Relaxed point defects in Ca10VP5O24F2 (Pm)

Each is one defect in a periodic cell, named by the atoms that it adds and removes. Nearby atoms may have rearranged, and its site needn't be the most stable one. Unless it was free, the lattice is the bulk crystal's, which may come from another functional.

One O vacancy (Ca30F6O71P15V3), relaxed in r2SCAN:
125
Lattice="-9.4053 -6.8825 -0.0066 4.6615 -6.8825 -8.1826 0 -20.6474 0" pbc="T T T"
O -1.824 -26.347 -8.151
Ca -4.742 -13.762 -8.18
Ca 4.65 -13.756 -8.17
O -1.805 -12.571 -8.153
Ca -2.507 -30.997 -8.139
Ca -2.505 -24.112 -8.149
O -1.82 -19.465 -8.146
O 0.135 -24.148 -7.414
O 0.132 -17.253 -7.408
O 0.151 -10.378 -7.401
O 0.677 -27.472 -7.174
O 0.638 -20.59 -7.214
O 0.66 -13.781 -7.219
O 3.088 -26.153 -6.871
O 2.985 -21.937 -6.924
O 3.027 -19.276 -6.926
O 2.994 -12.389 -6.939
O 3.078 -15.051 -6.837
O 3.042 -8.165 -6.836
V 2.126 -20.591 -6.372
V 2.141 -13.732 -6.363
V 2.169 -6.814 -6.329
Ca 3.483 -23.998 -6.164
F -3.612 -17.198 -6.163
F -3.723 -27.585 -6.108
Ca -1.418 -27.548 -6.082
Ca -5.908 -24.06 -6.119
F -3.619 -24.078 -6.145
F -3.7 -20.651 -6.093
Ca -1.408 -20.667 -6.071
Ca -5.906 -17.177 -6.135
F -3.702 -13.788 -6.086
Ca -1.4 -13.788 -6.083
F -3.641 -10.394 -6.131
P -0.05 -24.124 -5.885
P -0.047 -17.23 -5.88
P -0.046 -10.345 -5.875
O -0.836 -22.869 -5.456
O -0.878 -9.112 -5.467
O -0.846 -25.353 -5.393
O -0.821 -18.471 -5.383
O -0.844 -15.986 -5.441
O -0.799 -11.597 -5.378
O 1.316 -24.124 -5.154
O 1.317 -17.21 -5.144
O 1.313 -10.29 -5.132
O 1.986 -20.606 -4.669
O 1.97 -13.7 -4.662
O 2.048 -6.773 -4.619
Ca -4.853 -27.551 -4.083
O -5.542 -25.288 -4.065
Ca -2.532 -24.086 -4.107
Ca -4.832 -20.631 -4.085
O -5.519 -18.387 -4.085
Ca -2.526 -17.214 -4.119
Ca -4.838 -13.755 -4.084
Ca -2.537 -10.313 -4.096
O -5.678 -29.782 -4.044
O -5.693 -22.82 -3.974
O -5.696 -15.924 -3.974
Ca 1.138 -22.399 -3.374
O -0.635 -20.693 -3.414
Ca 1.087 -15.488 -3.389
O -0.655 -13.805 -3.435
Ca 1.099 -8.597 -3.363
O -0.648 -6.936 -3.442
O -2.821 -26.284 -3.271
O -2.877 -21.875 -3.332
O -2.816 -19.398 -3.251
Ca 0.967 -18.939 -3.334
O -2.891 -15.006 -3.339
O -2.849 -12.531 -3.314
Ca 0.95 -12.047 -3.342
O -2.888 -8.115 -3.33
Ca 0.92 -5.163 -3.301
P -5.63 -10.496 -3.222
P -5.653 -24.094 -3.104
P -5.648 -17.204 -3.114
P -2.076 -13.789 -2.859
O -0.588 -24.002 -2.783
P -2.053 -20.674 -2.83
O -0.576 -17.121 -2.778
O -0.578 -10.245 -2.784
P -2.063 -6.909 -2.843
O -6.98 -10.448 -2.379
O -6.992 -24.169 -2.332
O -6.986 -17.298 -2.344
O -4.461 -10.34 -2.17
O -4.465 -24.07 -2.129
O -4.463 -17.18 -2.136
O -7.591 -27.551 -1.866
O -7.604 -20.686 -1.859
O -7.617 -13.797 -1.843
O -5.073 -13.667 -1.757
O -5.06 -20.555 -1.74
O -5.053 -6.795 -1.742
O -2.033 -20.706 -1.28
O -2.052 -13.796 -1.312
O -2.026 -6.942 -1.298
P -0.552 -17.189 -1.231
P -0.552 -10.292 -1.235
P -0.559 -3.403 -1.235
P -6.378 -20.657 -0.934
O 0.222 -18.467 -0.852
P -6.38 -13.77 -0.933
P -6.37 -6.884 -0.935
O 0.219 -11.57 -0.845
O 0.204 -4.687 -0.847
Ca -3.716 -22.369 -0.651
Ca -3.609 -18.903 -0.725
O -1.977 -17.183 -0.663
O 0.268 -15.997 -0.703
Ca -3.709 -15.485 -0.659
Ca -3.619 -12.002 -0.728
O -1.975 -10.276 -0.668
O 0.283 -9.099 -0.739
Ca -3.742 -8.628 -0.725
Ca -3.59 -5.143 -0.701
O -1.979 -3.383 -0.661
O 0.281 -2.215 -0.736
O -6.296 -21.937 -0.076
O -6.294 -15.056 -0.084
O -6.316 -8.162 -0.075
Ca -0.026 -13.753 -0.009
Ca -7.153 -10.348 -0.011
